Relaxed structures from a DFT study of atomic F adsorbed on Ru(0001) precovered with 9.8 F per nm²

They can include metastable forms and reference structures, such as a clean host or a free molecule. Learned potentials proposed many of the starting structures, and made any amorphous part.

A slab (F11Ru64), relaxed in rev-vdW-DF2 with the first 32 atoms held:
75
Lattice="10.8425 0 0 -5.4212 9.3898 0 0 0 22.5" pbc="T T F"
Ru 0 1.565 6
Ru 2.711 1.565 6
Ru 5.421 1.565 6
Ru 8.132 1.565 6
Ru -1.355 3.912 6
Ru 1.355 3.912 6
Ru 4.066 3.912 6
Ru 6.777 3.912 6
Ru -2.711 6.26 6
Ru 0 6.26 6
Ru 2.711 6.26 6
Ru 5.421 6.26 6
Ru -4.066 8.607 6
Ru -1.355 8.607 6
Ru 1.355 8.607 6
Ru 4.066 8.607 6
Ru 1.355 0.783 8.138
Ru 4.066 0.783 8.138
Ru 6.777 0.783 8.138
Ru 9.487 0.783 8.138
Ru 0 3.13 8.138
Ru 2.711 3.13 8.138
Ru 5.421 3.13 8.138
Ru 8.132 3.13 8.138
Ru -1.355 5.477 8.138
Ru 1.355 5.477 8.138
Ru 4.066 5.477 8.138
Ru 6.777 5.477 8.138
Ru -2.711 7.825 8.138
Ru 0 7.825 8.138
Ru 2.711 7.825 8.138
Ru 5.421 7.825 8.138
Ru 0.006 1.568 10.273
Ru 2.714 1.565 10.262
Ru 5.422 1.562 10.259
Ru 8.128 1.567 10.277
Ru -1.351 3.907 10.308
Ru 1.358 3.911 10.267
Ru 4.072 3.909 10.294
Ru 6.779 3.913 10.259
Ru -2.707 6.26 10.274
Ru -0.001 6.261 10.278
Ru 2.713 6.258 10.267
Ru 5.423 6.258 10.262
Ru -4.064 8.607 10.311
Ru -1.354 8.604 10.274
Ru 1.362 8.607 10.307
Ru 4.067 8.6 10.273
Ru 1.361 0.837 12.326
Ru 4.067 0.802 12.323
Ru 6.761 0.819 12.326
Ru 9.489 0.782 12.323
Ru 2.699 3.125 12.3
Ru 5.465 3.105 12.3
Ru 8.092 3.125 12.327
Ru -1.364 5.506 12.332
Ru 1.37 5.469 12.324
Ru 4.064 5.49 12.3
Ru 6.76 5.467 12.323
Ru -0.029 7.819 12.332
Ru 5.377 7.793 12.326
Ru 0.07 3.096 12.353
Ru -2.636 7.782 12.356
Ru 2.775 7.782 12.353
F -1.292 3.899 13.847
F -4.023 8.583 13.818
F 1.399 8.558 13.849
F 6.679 2.405 13.946
F 1.437 2.406 13.951
F 4.056 6.943 13.951
F -1.37 7.052 13.959
F 4.059 0.793 14.231
F 9.488 0.782 14.228
F 1.358 5.475 14.23
F 6.764 5.478 14.231

A slab (F11Ru64), relaxed in rev-vdW-DF2 with the first 32 atoms held:
75
Lattice="10.8425 0 0 -5.4212 9.3898 0 0 0 22.5" pbc="T T F"
Ru 0 1.565 6
Ru 2.711 1.565 6
Ru 5.421 1.565 6
Ru 8.132 1.565 6
Ru -1.355 3.912 6
Ru 1.355 3.912 6
Ru 4.066 3.912 6
Ru 6.777 3.912 6
Ru -2.711 6.26 6
Ru 0 6.26 6
Ru 2.711 6.26 6
Ru 5.421 6.26 6
Ru -4.066 8.607 6
Ru -1.355 8.607 6
Ru 1.355 8.607 6
Ru 4.066 8.607 6
Ru 1.355 0.783 8.138
Ru 4.066 0.783 8.138
Ru 6.777 0.783 8.138
Ru 9.487 0.783 8.138
Ru 0 3.13 8.138
Ru 2.711 3.13 8.138
Ru 5.421 3.13 8.138
Ru 8.132 3.13 8.138
Ru -1.355 5.477 8.138
Ru 1.355 5.477 8.138
Ru 4.066 5.477 8.138
Ru 6.777 5.477 8.138
Ru -2.711 7.825 8.138
Ru 0 7.825 8.138
Ru 2.711 7.825 8.138
Ru 5.421 7.825 8.138
Ru 0.003 1.556 10.276
Ru 2.71 1.561 10.267
Ru 5.422 1.56 10.284
Ru 8.136 1.563 10.268
Ru -1.356 3.912 10.28
Ru 1.362 3.915 10.278
Ru 4.069 3.911 10.28
Ru 6.781 3.914 10.284
Ru -2.71 6.251 10.279
Ru 0.003 6.258 10.289
Ru 2.712 6.253 10.278
Ru 5.425 6.262 10.267
Ru -4.068 8.608 10.277
Ru -1.347 8.611 10.279
Ru 1.355 8.608 10.28
Ru 4.076 8.61 10.276
Ru 1.358 0.78 12.313
Ru 4.055 0.781 12.347
Ru 6.795 0.788 12.329
Ru 9.49 0.781 12.315
Ru 0.006 3.11 12.329
Ru 2.709 3.119 12.32
Ru 5.422 3.129 12.334
Ru 8.137 3.111 12.33
Ru -1.363 5.472 12.33
Ru 1.379 5.464 12.348
Ru 4.075 5.484 12.32
Ru 6.773 5.488 12.347
Ru -2.718 7.829 12.33
Ru 0.001 7.834 12.33
Ru 2.731 7.83 12.329
Ru 5.425 7.824 12.314
F 5.411 0.019 13.909
F 2.623 1.461 13.93
F 8.267 1.487 13.934
F 2.711 4.694 13.915
F 8.11 4.694 13.909
F 0.029 6.244 13.894
F 5.465 6.388 13.93
F 0.011 3.138 14.234
F 5.419 3.131 14.236
F -2.68 7.807 14.234
F 2.709 7.811 14.234

A slab (F11Ru64), relaxed in rev-vdW-DF2 with the first 32 atoms held:
75
Lattice="10.8425 0 0 -5.4212 9.3898 0 0 0 22.5" pbc="T T F"
Ru 0 1.565 6
Ru 2.711 1.565 6
Ru 5.421 1.565 6
Ru 8.132 1.565 6
Ru -1.355 3.912 6
Ru 1.355 3.912 6
Ru 4.066 3.912 6
Ru 6.777 3.912 6
Ru -2.711 6.26 6
Ru 0 6.26 6
Ru 2.711 6.26 6
Ru 5.421 6.26 6
Ru -4.066 8.607 6
Ru -1.355 8.607 6
Ru 1.355 8.607 6
Ru 4.066 8.607 6
Ru 1.355 0.783 8.138
Ru 4.066 0.783 8.138
Ru 6.777 0.783 8.138
Ru 9.487 0.783 8.138
Ru 0 3.13 8.138
Ru 2.711 3.13 8.138
Ru 5.421 3.13 8.138
Ru 8.132 3.13 8.138
Ru -1.355 5.477 8.138
Ru 1.355 5.477 8.138
Ru 4.066 5.477 8.138
Ru 6.777 5.477 8.138
Ru -2.711 7.825 8.138
Ru 0 7.825 8.138
Ru 2.711 7.825 8.138
Ru 5.421 7.825 8.138
Ru 0.001 1.562 10.274
Ru 2.717 1.564 10.307
Ru 5.422 1.558 10.273
Ru 8.133 1.564 10.311
Ru -1.352 3.912 10.262
Ru 1.356 3.91 10.259
Ru 4.062 3.915 10.277
Ru 6.783 3.915 10.273
Ru -2.708 6.259 10.266
Ru 0.006 6.257 10.294
Ru 2.713 6.26 10.259
Ru 5.425 6.254 10.307
Ru -4.067 8.608 10.278
Ru -1.353 8.606 10.266
Ru 1.357 8.605 10.262
Ru 4.069 8.608 10.274
Ru 1.327 0.776 12.331
Ru 6.733 0.751 12.326
Ru 0 3.15 12.323
Ru 5.423 3.129 12.323
Ru 2.695 3.167 12.327
Ru 8.138 3.183 12.326
Ru -1.368 5.473 12.3
Ru 1.398 5.453 12.299
Ru 4.027 5.473 12.327
Ru -2.697 7.817 12.324
Ru -0.002 7.838 12.3
Ru 2.693 7.815 12.323
Ru 5.412 7.853 12.331
Ru 4.129 0.74 12.352
Ru 9.558 0.741 12.355
Ru 6.845 5.444 12.352
F 2.752 1.521 13.848
F 8.174 1.54 13.822
F 5.48 6.246 13.849
F 2.612 4.751 13.946
F 10.829 0.008 13.957
F -2.63 4.753 13.95
F -0.01 9.291 13.95
F -0.007 3.141 14.231
F 5.426 3.127 14.228
F -2.706 7.822 14.23
F 2.698 7.826 14.231

A slab (F11Ru64), relaxed in rev-vdW-DF2 with the first 32 atoms held:
75
Lattice="10.8425 0 0 -5.4212 9.3898 0 0 0 22.5" pbc="T T F"
Ru 0 1.565 6
Ru 2.711 1.565 6
Ru 5.421 1.565 6
Ru 8.132 1.565 6
Ru -1.355 3.912 6
Ru 1.355 3.912 6
Ru 4.066 3.912 6
Ru 6.777 3.912 6
Ru -2.711 6.26 6
Ru 0 6.26 6
Ru 2.711 6.26 6
Ru 5.421 6.26 6
Ru -4.066 8.607 6
Ru -1.355 8.607 6
Ru 1.355 8.607 6
Ru 4.066 8.607 6
Ru 1.355 0.783 8.138
Ru 4.066 0.783 8.138
Ru 6.777 0.783 8.138
Ru 9.487 0.783 8.138
Ru 0 3.13 8.138
Ru 2.711 3.13 8.138
Ru 5.421 3.13 8.138
Ru 8.132 3.13 8.138
Ru -1.355 5.477 8.138
Ru 1.355 5.477 8.138
Ru 4.066 5.477 8.138
Ru 6.777 5.477 8.138
Ru -2.711 7.825 8.138
Ru 0 7.825 8.138
Ru 2.711 7.825 8.138
Ru 5.421 7.825 8.138
Ru 0.004 1.552 10.281
Ru 2.715 1.57 10.287
Ru 5.423 1.571 10.259
Ru 8.142 1.571 10.313
Ru -1.365 3.91 10.266
Ru 1.365 3.909 10.256
Ru 4.061 3.923 10.275
Ru 6.78 3.916 10.275
Ru -2.709 6.263 10.287
Ru 0.004 6.26 10.288
Ru 2.718 6.264 10.268
Ru 5.43 6.265 10.316
Ru -4.066 8.606 10.281
Ru -1.363 8.598 10.256
Ru 1.361 8.608 10.258
Ru 4.07 8.613 10.276
Ru 4.107 0.749 12.284
Ru 1.399 0.83 12.32
Ru 6.729 0.757 12.306
Ru 2.692 3.112 12.335
Ru 5.393 3.115 12.319
Ru -0.003 3.193 12.3
Ru -1.318 5.47 12.305
Ru 1.393 5.472 12.292
Ru 3.993 5.455 12.336
Ru -2.692 7.834 12.334
Ru 2.685 7.828 12.321
Ru -0.001 7.863 12.294
Ru 9.566 0.738 12.375
Ru 8.102 3.214 12.361
Ru 6.864 5.409 12.368
Ru 5.406 7.936 12.358
F 8.223 1.607 13.81
F 5.492 6.298 13.766
F -0.069 9.333 13.932
F 2.007 1.964 14.019
F -0.236 4.39 13.991
F 7.824 4.531 14.019
F 2.703 4.868 13.959
F 5.194 9.268 14.014
F 5.342 3.058 14.222
F -2.696 7.84 14.241
F 2.638 7.85 14.225

A slab (F11Ru64), relaxed in rev-vdW-DF2 with the first 32 atoms held:
75
Lattice="10.8425 0 0 -5.4212 9.3898 0 0 0 22.5" pbc="T T F"
Ru 0 1.565 6
Ru 2.711 1.565 6
Ru 5.421 1.565 6
Ru 8.132 1.565 6
Ru -1.355 3.912 6
Ru 1.355 3.912 6
Ru 4.066 3.912 6
Ru 6.777 3.912 6
Ru -2.711 6.26 6
Ru 0 6.26 6
Ru 2.711 6.26 6
Ru 5.421 6.26 6
Ru -4.066 8.607 6
Ru -1.355 8.607 6
Ru 1.355 8.607 6
Ru 4.066 8.607 6
Ru 1.355 0.783 8.138
Ru 4.066 0.783 8.138
Ru 6.777 0.783 8.138
Ru 9.487 0.783 8.138
Ru 0 3.13 8.138
Ru 2.711 3.13 8.138
Ru 5.421 3.13 8.138
Ru 8.132 3.13 8.138
Ru -1.355 5.477 8.138
Ru 1.355 5.477 8.138
Ru 4.066 5.477 8.138
Ru 6.777 5.477 8.138
Ru -2.711 7.825 8.138
Ru 0 7.825 8.138
Ru 2.711 7.825 8.138
Ru 5.421 7.825 8.138
Ru 0.003 1.565 10.26
Ru 2.714 1.559 10.306
Ru 5.423 1.564 10.266
Ru 8.138 1.562 10.293
Ru -1.353 3.911 10.263
Ru 1.359 3.913 10.276
Ru 4.065 3.913 10.279
Ru 6.778 3.911 10.267
Ru -2.709 6.252 10.274
Ru 0.001 6.259 10.303
Ru 2.712 6.256 10.276
Ru 5.428 6.26 10.305
Ru -4.069 8.609 10.278
Ru -1.348 8.611 10.275
Ru 1.358 8.606 10.263
Ru 4.067 8.605 10.26
Ru 1.315 0.778 12.33
Ru 6.761 0.777 12.3
Ru 9.528 0.759 12.3
Ru -0.017 3.121 12.324
Ru 5.435 3.122 12.326
Ru 8.129 3.146 12.3
Ru 2.704 3.157 12.331
Ru -1.385 5.452 12.325
Ru 4.04 5.47 12.331
Ru -2.707 7.823 12.325
Ru 2.71 7.844 12.324
Ru 0.007 7.864 12.325
Ru 5.406 7.86 12.329
Ru 4.132 0.754 12.352
Ru 1.409 5.446 12.353
Ru 6.833 5.436 12.351
F 5.503 0.066 13.948
F 10.741 0.06 13.946
F 2.754 1.545 13.853
F 8.116 4.595 13.947
F 2.699 4.701 13.949
F 0.036 6.242 13.851
F 5.46 6.232 13.855
F -0.014 3.13 14.231
F 5.425 3.128 14.232
F -2.707 7.822 14.229
F 2.706 7.838 14.231
